Relaxed point defects in CaF2 (Pnma)

Each is one defect in a periodic cell, named by the atoms that it adds and removes. Nearby atoms may have rearranged, and its site needn't be the most stable one. Unless it was free, the lattice is the bulk crystal's, which may come from another functional.

One interstitial Si atom (Ca24F48Si, charge +2), loosely relaxed in r2SCAN:
73
Lattice="5.9267 3.5631 6.9722 5.9267 -3.5631 -6.9722 0 7.1261 -6.9722" pbc="T T T"
F 6.131 2.595 -11.723
Ca 4.192 4.375 -11.499
F 6.086 4.523 -10.093
Ca 7.483 2.688 -9.723
F 5.813 0.888 -9.292
Ca 4.872 4.88 -8.453
F 2.699 4.207 -8.107
F 8.762 4.502 -8.115
Ca 10.445 6.218 -7.756
F 6.431 2.995 -7.699
F 6.663 6.078 -7.578
F 6.804 -0.86 -7.499
Ca 4.198 2.35 -7.539
F 1.028 6.328 -7.407
F 5.052 0.759 -6.407
F 4.796 4.348 -6.33
Ca 7.369 0.962 -6.181
Ca 1.38 4.382 -6.165
Ca 7.359 4.457 -6.112
F 8.886 2.757 -5.884
F 9.005 6.288 -5.829
F 3.115 6.656 -5.757
F 2.986 2.465 -5.678
F 6.217 -0.706 -4.749
F 6.089 2.698 -4.676
F 6.029 6.224 -4.708
Ca 4.471 0.863 -4.182
Ca 10.394 4.518 -4.207
Ca 4.494 4.4 -4.146
F 2.215 4.509 -4.062
Ca 4.582 8.075 -4.08
F 8.111 1.003 -4.008
F 7.888 7.945 -4.005
F 2.137 0.833 -3.856
F 8.079 4.54 -3.936
F 2.369 8.105 -3.948
F 3.811 -1.061 -3.087
F 9.756 2.721 -2.988
F 3.912 6.244 -2.952
F 3.77 2.643 -2.884
F 9.881 6.387 -2.841
Ca 7.555 -0.756 -2.747
Ca 1.446 2.738 -2.743
Ca 7.437 2.697 -2.66
Ca 7.389 6.225 -2.611
F 5.884 0.935 -2.384
F 5.796 4.41 -2.265
F 5.813 8.061 -2.162
F 8.714 0.85 -1.189
F 2.758 4.633 -1.178
F 8.669 4.31 -1.139
F 2.884 1.101 -0.808
Ca 10.404 2.602 -0.848
Ca 4.446 2.99 -0.782
Ca 4.405 6.337 -0.73
F 6.681 2.634 -0.453
F 6.738 6.15 -0.447
Si 3.891 -0.12 -0.233
F 10.998 0.888 0.445
F 4.936 0.988 0.527
F 5.045 8.05 0.55
F 5.054 4.585 0.58
Ca 7.351 0.804 0.689
Ca 7.346 4.345 0.906
Ca 1.28 1.113 1.062
F 8.971 2.506 1.125
F 3.093 2.849 1.151
F 6.068 2.699 2.319
F 6.073 6.307 2.339
Ca 4.444 4.508 2.729
F 3.919 2.752 4.034
Ca 7.404 2.627 4.293
F 5.813 4.49 4.667

One interstitial Si atom (Ca24F48Si, charge +4), loosely relaxed in r2SCAN:
73
Lattice="5.9267 3.5631 6.9722 5.9267 -3.5631 -6.9722 0 7.1261 -6.9722" pbc="T T T"
F 6.306 3.296 -11.454
Ca 4.281 4.324 -11.037
F 8.213 4.558 -10.868
F 5.984 1.263 -9.823
Ca 7.56 2.804 -9.391
F 5.869 4.561 -9.152
F 2.856 4.41 -8.191
F 6.576 -0.461 -8.019
F 8.735 4.469 -8.049
Ca 4.662 6.152 -7.876
Ca 10.41 6.146 -7.778
Ca 4.346 2.597 -7.564
F 6.6 2.696 -7.378
F 6.85 6.201 -7.316
Ca 1.512 4.432 -6.381
F 5.859 -2.51 -6.342
F 4.809 4.503 -6.349
F 5.087 0.737 -6.246
Ca 7.383 0.976 -6.223
Ca 7.263 4.406 -6.069
F 2.182 7.063 -6.003
F 8.973 2.755 -5.775
F 9.391 6.414 -5.727
F 2.965 2.486 -5.556
Si 7.138 -2.544 -5.184
F 6.048 2.665 -4.618
F 6.082 6.086 -4.595
F 6.253 -1.333 -4.391
Ca 10.242 4.426 -4.325
F 2.309 4.903 -4.344
Ca 4.696 7.915 -4.167
F 8.123 0.755 -4.06
Ca 4.301 0.969 -4.12
Ca 4.561 4.463 -4.117
F 8.014 4.417 -3.964
F 7.98 7.696 -3.996
F 1.842 0.932 -3.454
Ca 1.528 3.211 -3.172
F 3.793 -0.947 -3.035
F 9.749 2.736 -2.908
F 3.723 2.79 -2.918
F 3.9 6.267 -2.877
Ca 7.47 2.584 -2.753
F 9.735 6.116 -2.829
Ca 7.429 6.026 -2.541
Ca 7.6 -0.802 -2.438
F 5.919 0.836 -2.365
F 5.891 7.826 -2.251
F 5.844 4.29 -2.205
F 3.486 0.845 -1.303
F 2.778 4.63 -1.164
F 8.795 0.778 -1.107
Ca 1.447 1.096 -1.063
F 8.771 4.433 -0.974
Ca 4.72 2.642 -0.863
F 6.767 9.692 -0.797
Ca 10.237 2.66 -0.697
Ca 4.477 6.206 -0.638
F 6.933 2.61 -0.484
F 6.758 6.095 -0.384
F 5.104 0.848 0.614
F 4.882 4.277 0.642
F 5.19 8.072 0.57
Ca 7.453 0.852 0.824
Ca 7.316 4.352 0.947
F 2.086 2.243 0.99
F 9.046 2.54 1.351
F 6.001 6.173 2.241
F 6.169 2.629 2.323
Ca 4.504 4.483 2.878
F 3.926 2.57 3.964
Ca 7.482 2.296 4.111
F 5.406 4.434 4.977

One interstitial Si atom (Ca24F48Si), loosely relaxed in r2SCAN:
73
Lattice="5.9267 3.5631 6.9722 5.9267 -3.5631 -6.9722 0 7.1261 -6.9722" pbc="T T T"
F 6.035 2.75 -11.603
Ca 4.229 4.288 -11.254
F 8.064 4.505 -10.787
Ca 7.472 2.599 -9.674
F 5.752 4.235 -9.417
F 5.768 0.896 -9.267
F 2.81 4.19 -8.262
Ca 4.949 5.928 -8.243
F 8.866 4.471 -8.075
Ca 4.476 2.595 -7.791
Ca 10.423 6.225 -7.744
F 6.818 2.682 -7.497
F 7.004 6.199 -7.497
F 6.715 -0.873 -7.4
F 0.846 6.352 -7.357
F 5.162 4.422 -6.548
F 5.06 0.87 -6.446
Ca 7.406 0.954 -6.167
Ca 1.57 4.4 -6.232
Ca 7.461 4.426 -6.168
F 3.131 2.638 -5.836
F 9.08 2.726 -5.811
F 9.056 6.219 -5.755
Ca 6.908 -2.406 -5.725
F 3.265 5.92 -5.429
F 6.108 2.659 -4.677
F 6.086 6.276 -4.675
F 6.101 -0.725 -4.519
Ca 4.408 0.954 -4.269
Ca 10.388 4.398 -4.296
Ca 4.53 4.458 -4.293
Ca 4.419 8.008 -4.286
F 2.085 0.89 -4.021
F 8.092 1.006 -3.981
F 2.046 4.381 -3.98
F 8.028 4.441 -3.993
F 7.953 8.003 -3.986
F 3.796 -0.945 -3.159
F 9.758 2.676 -2.982
F 3.905 2.76 -3.026
F 9.698 6.106 -3.002
F 3.868 6.228 -2.936
Ca 7.635 -0.727 -2.692
Ca 1.443 2.672 -2.683
Ca 7.415 2.714 -2.673
Ca 7.404 6.223 -2.672
F 5.835 0.806 -2.346
F 5.834 4.472 -2.32
F 5.806 8.062 -2.262
F 2.779 1.262 -1.514
F 8.718 0.909 -1.22
F 8.719 4.394 -1.165
F 2.815 4.492 -1.154
Ca 10.338 2.692 -0.809
Ca 4.401 2.788 -0.776
Ca 4.489 6.286 -0.774
F 6.692 2.638 -0.515
F 6.777 6.21 -0.487
Si 3.016 0.03 0.023
F 4.996 0.752 0.352
F 10.767 0.928 0.525
F 5.117 4.507 0.486
F 5.172 8.043 0.527
Ca 7.35 0.899 0.786
Ca 7.398 4.422 0.778
F 8.921 2.657 1.097
F 3.168 2.959 1.269
F 6.052 2.601 2.254
F 6.041 6.21 2.338
Ca 4.474 4.464 2.667
F 3.915 2.695 3.994
Ca 7.449 2.685 4.322
F 5.797 4.437 4.659

One interstitial Si atom (Ca24F48Si, charge -2), loosely relaxed in r2SCAN:
73
Lattice="5.9267 3.5631 6.9722 5.9267 -3.5631 -6.9722 0 7.1261 -6.9722" pbc="T T T"
F 6.043 2.521 -11.711
Ca 4.265 4.271 -11.35
Ca 7.382 2.645 -9.71
F 5.823 0.921 -9.33
F 5.618 4.051 -9.296
F 2.776 4.335 -8.198
F 8.821 4.444 -8.185
Ca 4.486 6.169 -8.003
Ca 4.452 2.712 -7.893
Ca 10.44 6.132 -7.771
F 6.842 6.147 -7.567
F 0.882 6.187 -7.555
F 6.841 2.679 -7.487
F 6.792 -0.86 -7.435
F 4.896 1.069 -6.589
F 5.061 4.461 -6.581
Ca 1.482 4.437 -6.224
Ca 7.357 4.435 -6.186
Ca 7.474 1 -6.106
F 3.147 6.135 -5.912
F 9.021 6.161 -5.873
F 3.066 2.74 -5.823
F 9.102 2.76 -5.816
Si 6.045 -0.917 -4.741
F 6.102 2.837 -4.744
F 6.064 6.114 -4.728
Ca 4.399 4.462 -4.383
Ca 4.568 7.94 -4.4
Ca 4.348 1.086 -4.253
Ca 10.37 4.389 -4.315
F 7.853 7.901 -4.106
F 2.029 0.933 -4.042
F 8.062 4.423 -4.033
F 2.069 4.482 -4.04
F 2.394 7.841 -3.971
F 8.309 1.02 -3.917
F 3.473 -0.993 -3.049
F 3.642 2.862 -2.998
F 9.627 6.096 -3.048
F 3.872 6.158 -3.012
F 5.782 -0.685 -2.898
F 9.872 2.702 -2.882
Ca 7.874 -0.97 -2.709
Ca 1.44 2.702 -2.675
Ca 7.465 2.729 -2.685
Ca 7.387 6.168 -2.706
F 5.625 1.563 -2.358
F 5.795 4.493 -2.346
F 5.797 7.902 -2.348
F 8.765 0.788 -1.245
F 2.858 0.952 -1.204
F 8.658 4.448 -1.231
F 2.859 4.481 -1.103
Ca 4.467 2.692 -0.836
Ca 4.46 6.201 -0.848
Ca 10.403 2.687 -0.626
F 6.778 2.698 -0.501
F 6.768 6.214 -0.513
F 10.944 0.737 0.339
F 5.128 0.77 0.37
F 5.107 4.491 0.486
F 5.107 7.958 0.456
Ca 7.39 0.841 0.635
Ca 7.421 4.438 0.739
Ca 1.585 0.817 0.8
F 8.821 2.585 1.019
F 3.36 2.583 1.201
F 6.089 2.659 2.193
F 6.066 6.262 2.307
Ca 4.563 4.486 2.682
F 4.148 2.628 3.942
Ca 7.283 2.633 4.162
F 5.874 4.471 4.603

One interstitial Si atom (Ca24F48Si, charge -4), loosely relaxed in r2SCAN:
73
Lattice="5.9267 3.5631 6.9722 5.9267 -3.5631 -6.9722 0 7.1261 -6.9722" pbc="T T T"
F 6.03 2.595 -11.64
Ca 4.363 4.396 -11.377
Ca 7.409 2.718 -9.668
F 5.728 0.995 -9.298
F 5.7 4.274 -9.176
F 8.808 4.297 -8.152
F 2.877 4.336 -8.095
Ca 10.349 6.087 -7.914
Ca 4.526 2.716 -7.803
Ca 4.481 6.094 -7.817
F 0.901 6.141 -7.576
F 6.799 2.527 -7.541
F 6.822 5.999 -7.508
F 3.937 1.045 -6.516
F 5.144 4.374 -6.396
Ca 7.706 0.881 -6.164
Ca 7.471 4.305 -6.225
Ca 1.495 4.5 -6.143
F 9.014 6.108 -5.884
F 9.307 2.724 -5.788
F 3.153 6.129 -5.799
F 3.113 3.037 -5.546
F 6.709 2.635 -5.07
Si 6.009 -0.735 -4.991
F 6.053 6.142 -4.647
Ca 4.455 7.892 -4.353
Ca 10.358 4.447 -4.335
F 1.934 0.811 -4.169
Ca 4.394 4.388 -4.156
F 7.947 7.88 -4.062
F 8.441 0.906 -3.964
Ca 4.305 0.959 -4.017
F 8.109 4.461 -4.049
F 2.237 7.896 -4.012
F 1.98 4.539 -3.921
F 5.478 2.708 -3.082
F 3.785 6.215 -3.002
F 9.726 6.197 -2.996
F 3.584 -1.032 -2.948
F 10.062 2.629 -2.935
Ca 1.145 2.658 -2.946
Ca 7.447 -0.9 -2.794
Ca 7.637 2.587 -2.807
F 3.249 2.668 -2.802
Ca 7.464 6.181 -2.692
F 5.792 7.917 -2.326
F 5.754 4.876 -2.222
F 5.608 0.551 -1.995
F 8.483 4.353 -1.542
F 8.673 0.682 -1.291
F 2.949 0.69 -1.097
F 3.082 4.57 -1.077
Ca 4.496 2.533 -0.926
F 1.067 2.61 -0.834
Ca 4.611 6.205 -0.81
F 6.775 2.53 -0.651
Ca 10.565 2.671 -0.459
F 6.95 6.257 -0.429
F 10.936 0.594 0.271
F 5.285 4.366 0.437
F 5.133 8.048 0.435
F 5.107 0.729 0.501
Ca 7.583 4.294 0.556
Ca 7.342 0.689 0.661
Ca 1.507 0.877 0.727
F 8.773 2.324 0.978
F 3.415 2.622 1.119
F 5.991 6.316 2.121
F 6.059 2.475 2.267
Ca 4.629 4.33 2.584
F 3.903 2.538 3.885
Ca 7.354 2.565 4.184
F 5.841 4.249 4.518

One interstitial Si atom (Ca24F48Si, charge -3, atomic moments summing to 0.5 μB), loosely relaxed in r2SCAN:
73
Lattice="5.9267 3.5631 6.9722 5.9267 -3.5631 -6.9722 0 7.1261 -6.9722" pbc="T T T"
F 6.019 2.601 -11.618
Ca 4.323 4.34 -11.342
Ca 7.404 2.703 -9.687
F 5.715 0.954 -9.265
F 5.707 4.307 -9.197
F 2.893 4.379 -8.106
F 8.814 4.355 -8.15
Ca 4.517 6.12 -7.858
Ca 10.399 6.141 -7.862
Ca 4.526 2.741 -7.761
F 6.911 -0.951 -7.719
F 6.806 2.547 -7.56
F 6.855 6.026 -7.507
F 0.909 6.156 -7.543
F 3.919 1.034 -6.526
F 5.168 4.422 -6.405
Ca 7.735 0.897 -6.216
Ca 7.469 4.31 -6.216
Ca 1.521 4.48 -6.145
F 9.292 2.714 -5.792
F 3.157 6.144 -5.794
F 9.053 6.135 -5.849
F 3.187 3.047 -5.545
F 6.681 2.579 -5.088
Si 5.98 -0.739 -5.018
F 6.06 6.177 -4.639
Ca 4.475 7.909 -4.364
Ca 10.349 4.434 -4.312
Ca 4.404 4.43 -4.161
Ca 4.244 1.04 -4.131
F 8.389 0.853 -3.974
F 8.09 4.438 -4.049
F 2.239 7.902 -4.019
F 7.955 7.881 -4.033
F 1.978 4.514 -3.923
F 5.45 2.709 -3.12
F 3.623 -0.985 -3
F 3.782 6.245 -2.995
F 9.724 6.17 -2.951
Ca 1.126 2.649 -2.893
F 10.027 2.59 -2.937
Ca 7.511 -0.951 -2.762
F 3.223 2.628 -2.801
Ca 7.594 2.553 -2.822
Ca 7.463 6.155 -2.682
F 5.815 7.922 -2.304
F 5.718 0.484 -2.162
F 5.744 4.858 -2.208
F 8.481 4.258 -1.528
F 8.739 0.709 -1.255
F 2.948 0.69 -1.106
F 3.067 4.57 -1.118
Ca 4.483 2.561 -0.942
Ca 4.611 6.225 -0.813
F 6.748 2.489 -0.663
Ca 10.44 2.68 -0.557
F 6.979 6.237 -0.417
F 11.004 0.689 0.328
F 5.242 4.365 0.443
F 5.107 0.743 0.451
Ca 7.529 4.253 0.54
F 5.147 8.043 0.46
Ca 7.339 0.693 0.694
Ca 1.567 0.852 0.727
F 8.769 2.329 0.994
F 3.374 2.601 1.101
F 5.982 6.297 2.157
F 6.069 2.483 2.265
Ca 4.606 4.32 2.605
F 7.838 4.384 2.79
F 3.921 2.534 3.918
Ca 7.385 2.569 4.2
F 5.838 4.245 4.548

One interstitial Si atom (Ca24F48Si, charge -1, atomic moments summing to 0.5 μB), loosely relaxed in r2SCAN:
73
Lattice="5.9267 3.5631 6.9722 5.9267 -3.5631 -6.9722 0 7.1261 -6.9722" pbc="T T T"
F 6.022 2.557 -11.707
Ca 4.275 4.222 -11.307
Ca 7.371 2.605 -9.738
F 5.789 0.867 -9.34
F 5.619 4.05 -9.326
F 2.796 4.38 -8.22
F 8.868 4.485 -8.1
Ca 4.491 6.219 -7.99
Ca 4.447 2.72 -7.885
Ca 10.517 6.205 -7.697
F 6.846 2.716 -7.517
F 0.916 6.215 -7.537
F 6.835 6.182 -7.515
F 6.8 -0.863 -7.446
F 4.978 1.029 -6.633
F 5.057 4.482 -6.584
Ca 1.499 4.428 -6.255
Ca 7.413 1.002 -6.186
Ca 7.356 4.452 -6.173
F 3.155 6.163 -5.888
F 3.089 2.707 -5.849
F 9.074 2.691 -5.794
F 9.068 6.194 -5.837
F 6.074 2.81 -4.774
F 6.07 6.142 -4.719
Si 6.047 -0.867 -4.646
Ca 4.394 4.503 -4.381
Ca 4.572 7.939 -4.374
Ca 4.267 1.163 -4.337
Ca 10.355 4.36 -4.326
F 2.005 0.926 -4.055
F 2.046 4.467 -4.078
F 7.91 7.916 -4.078
F 8.042 4.415 -4.041
F 8.17 0.861 -3.903
F 2.377 7.869 -3.937
F 3.565 -0.944 -3.1
F 9.759 2.642 -2.956
F 3.618 2.886 -3.02
F 9.632 6.072 -3.04
F 3.851 6.178 -2.997
F 5.917 -0.702 -2.88
Ca 1.416 2.682 -2.701
Ca 7.385 2.693 -2.749
Ca 7.389 6.16 -2.707
Ca 7.966 -1.051 -2.53
F 5.527 1.519 -2.387
F 5.783 4.476 -2.368
F 5.833 7.901 -2.346
F 8.826 0.739 -1.19
F 2.851 0.934 -1.224
F 8.686 4.435 -1.228
F 2.835 4.504 -1.123
Ca 4.439 2.697 -0.85
Ca 10.385 2.695 -0.763
Ca 4.463 6.211 -0.832
F 6.796 2.66 -0.547
F 6.778 6.202 -0.518
F 5.113 0.811 0.388
F 11.015 0.863 0.431
F 5.101 4.463 0.465
F 5.128 7.96 0.468
Ca 7.401 0.878 0.686
Ca 7.398 4.41 0.714
Ca 1.616 0.833 0.787
F 8.905 2.625 1.018
F 3.275 2.625 1.191
F 6.111 2.638 2.185
F 6.021 6.22 2.31
Ca 4.492 4.445 2.651
F 4.181 2.613 3.979
Ca 7.329 2.639 4.17
F 5.835 4.48 4.624

One interstitial Si atom (Ca24F48Si, charge +1, atomic moments summing to 0.5 μB), loosely relaxed in r2SCAN:
73
Lattice="5.9267 3.5631 6.9722 5.9267 -3.5631 -6.9722 0 7.1261 -6.9722" pbc="T T T"
F 6.014 2.747 -11.586
Ca 4.222 4.38 -11.22
F 8.117 4.471 -10.9
Ca 7.487 2.636 -9.656
F 5.865 4.367 -9.448
F 5.78 0.883 -9.258
F 2.922 4.335 -8.133
F 8.802 4.465 -8.121
Ca 4.839 5.78 -8.126
Ca 4.461 2.523 -7.729
Ca 10.348 6.22 -7.732
F 6.799 2.658 -7.504
F 6.9 6.19 -7.459
F 6.738 -0.942 -7.413
F 0.762 6.307 -7.427
F 5.187 4.323 -6.497
F 5.086 0.81 -6.417
Ca 7.434 0.912 -6.212
Ca 1.526 4.442 -6.224
Ca 7.467 4.396 -6.151
Ca 6.831 -2.515 -5.761
F 3.112 2.628 -5.824
F 9.062 2.687 -5.817
F 9.011 6.216 -5.741
F 3.467 6.054 -5.585
F 6.117 2.628 -4.655
F 6.099 6.298 -4.696
F 5.979 -0.897 -4.504
Ca 10.381 4.427 -4.255
Ca 4.527 4.468 -4.31
Ca 4.419 0.912 -4.238
Ca 4.477 7.998 -4.2
F 2.077 0.895 -3.975
F 8.057 0.884 -4.018
F 8.037 4.425 -3.968
F 2.104 4.478 -4.031
F 7.944 7.996 -3.953
F 3.877 2.771 -3.077
F 3.711 -0.918 -3.026
F 9.734 2.652 -2.997
F 3.882 6.217 -2.94
F 9.723 6.179 -2.947
Ca 7.567 -0.832 -2.681
Ca 7.433 2.625 -2.701
Ca 1.473 2.722 -2.713
Ca 7.42 6.19 -2.68
F 5.822 0.763 -2.338
F 5.834 4.438 -2.309
F 5.788 8.013 -2.263
F 2.965 1.367 -1.42
F 8.692 0.874 -1.222
F 8.747 4.389 -1.155
F 2.823 4.522 -1.196
Ca 4.528 2.967 -0.885
Ca 10.347 2.666 -0.826
Ca 4.497 6.329 -0.766
F 6.732 2.622 -0.5
F 6.817 6.251 -0.507
Si 3.093 0.293 -0.013
F 4.788 0.808 0.284
F 10.705 0.907 0.524
F 5.176 4.574 0.501
F 5.117 8.052 0.547
Ca 7.388 0.879 0.792
Ca 7.44 4.445 0.787
F 3.24 2.92 1.141
F 8.936 2.653 1.156
F 6.042 2.563 2.242
F 6.062 6.269 2.348
Ca 4.451 4.464 2.649
F 3.9 2.69 3.996
Ca 7.322 2.676 4.263
F 5.796 4.477 4.628

One interstitial Si atom (Ca24F48Si, charge +3, atomic moments summing to 0.6 μB), loosely relaxed in r2SCAN:
73
Lattice="5.9267 3.5631 6.9722 5.9267 -3.5631 -6.9722 0 7.1261 -6.9722" pbc="T T T"
F 6.183 2.778 -11.232
F 7.845 4.443 -11.249
Si 6.162 4.501 -11.118
Ca 7.648 2.412 -9.396
F 6.352 4.5 -9.412
F 5.786 0.84 -9.215
F 2.792 4.453 -8.23
F 8.8 4.503 -8.09
Ca 4.453 6.164 -7.864
Ca 10.508 6.165 -7.786
Ca 4.426 2.534 -7.697
F 6.878 -0.908 -7.521
F 6.693 6.217 -7.463
F 6.728 2.657 -7.419
F 0.933 6.306 -7.44
F 5.041 4.402 -6.591
F 5.108 0.728 -6.322
Ca 7.448 0.925 -6.16
Ca 1.577 4.438 -6.239
Ca 7.367 4.462 -6.146
F 5.711 -2.64 -5.877
F 3.165 6.178 -5.868
F 8.976 6.316 -5.925
F 3.117 2.638 -5.796
F 9.052 2.737 -5.783
F 6.063 2.717 -4.666
F 6.012 6.123 -4.726
Ca 9.511 7.914 -4.517
Ca 4.422 4.476 -4.361
F 6.293 -0.92 -4.304
Ca 4.438 0.957 -4.153
Ca 10.378 4.379 -4.176
Ca 4.664 7.992 -4.233
F 2.139 0.828 -4.042
F 8.074 0.937 -3.979
F 2.084 4.457 -4.016
F 8.09 4.53 -3.993
F 7.463 7.978 -3.995
F 3.813 -1.048 -3.123
F 3.785 2.768 -3.006
F 3.853 6.299 -2.991
F 9.72 6.291 -2.982
F 9.73 2.626 -2.945
Ca 1.477 2.615 -2.8
Ca 7.417 2.762 -2.78
Ca 7.356 6.167 -2.61
Ca 7.703 -0.611 -2.423
F 5.855 0.916 -2.299
F 5.787 4.462 -2.347
F 5.714 8.048 -2.124
F 2.963 0.816 -1.545
F 8.79 4.419 -1.154
F 8.904 0.799 -1.075
F 2.888 4.566 -1.114
Ca 4.537 2.847 -0.888
Ca 10.446 2.661 -0.824
Ca 4.517 6.358 -0.694
F 6.794 2.701 -0.589
F 6.806 6.228 -0.459
Ca 2.042 0.936 0.394
F 4.874 0.932 0.425
F 5.12 4.521 0.476
Ca 7.167 0.923 0.638
F 5.185 8.146 0.672
Ca 7.411 4.423 0.787
F 8.967 2.453 1.055
F 3.148 2.799 1.101
F 6.042 2.743 2.245
F 6.03 6.191 2.362
Ca 4.449 4.45 2.644
F 3.874 2.61 3.936
Ca 7.378 2.711 4.288
F 5.765 4.415 4.741
